Relaxed crystal structures

CaPb3Te4 (Pm-3m), relaxed in r2SCAN+rVV10:
{"group": "Pm-3m", "cell": {"a": 6.471}, "sites": [["Ca", "1a", 0, 0, 0], ["Pb", "3c", 0, 0.5, 0.5], ["Te", "1b", 0.5, 0.5, 0.5], ["Te", "3d", 0.5, 0, 0]]}

Pb3CdTe4 (Pm-3m), relaxed in r2SCAN+rVV10:
{"group": "Pm-3m", "cell": {"a": 6.397}, "sites": [["Cd", "1a", 0, 0, 0], ["Pb", "3c", 0, 0.5, 0.5], ["Te", "1b", 0.5, 0.5, 0.5], ["Te", "3d", 0.5, 0, 0]]}

Pb3MnTe4 (Pm-3m), relaxed in r2SCAN+rVV10:
{"group": "Pm-3m", "cell": {"a": 6.367}, "sites": [["Mn", "1a", 0, 0, 0], ["Pb", "3c", 0, 0.5, 0.5], ["Te", "1b", 0.5, 0.5, 0.5], ["Te", "3d", 0.5, 0, 0]]}

Pb6ZrTe8 (Fm-3m), relaxed in r2SCAN+rVV10:
{"group": "Fm-3m", "cell": {"a": 12.854}, "sites": [["Zr", "4a", 0, 0, 0], ["Pb", "24d", 0, 0.25, 0.25], ["Te", "8c", 0.25, 0.25, 0.25], ["Te", "24e", 0.2308, 0, 0]]}

Pb3GeTe4 (I-43m), relaxed in r2SCAN+rVV10:
{"group": "I-43m", "cell": {"a": 12.896}, "sites": [["Ge", "8c", 0.265, 0.265, 0.265], ["Pb", "12e", 0.25, 0, 0], ["Pb", "12d", 0.25, 0.5, 0], ["Te", "2a", 0, 0, 0], ["Te", "6b", 0, 0.5, 0.5], ["Te", "24g", 0.2508, 0.2508, 0.4835]]}

Pb3InTe4 (Fm-3m), relaxed in r2SCAN+rVV10:
{"group": "Fm-3m", "cell": {"a": 12.9}, "sites": [["In", "4a", 0, 0, 0], ["In", "4b", 0.5, 0.5, 0.5], ["Pb", "24d", 0, 0.25, 0.25], ["Te", "8c", 0.25, 0.25, 0.25], ["Te", "24e", 0.241, 0, 0]]}

Pb7GeTe8 (Fm-3m), relaxed in r2SCAN+rVV10:
{"group": "Fm-3m", "cell": {"a": 12.875}, "sites": [["Ge", "4a", 0, 0, 0], ["Pb", "4b", 0.5, 0.5, 0.5], ["Pb", "24d", 0, 0.25, 0.25], ["Te", "8c", 0.25, 0.25, 0.25], ["Te", "24e", 0.2412, 0, 0]]}

Pb4PoTe3 (Pm-3m), relaxed in r2SCAN+rVV10:
{"group": "Pm-3m", "cell": {"a": 6.521}, "sites": [["Po", "1a", 0, 0, 0], ["Te", "3c", 0, 0.5, 0.5], ["Pb", "1b", 0.5, 0.5, 0.5], ["Pb", "3d", 0.5, 0, 0]]}
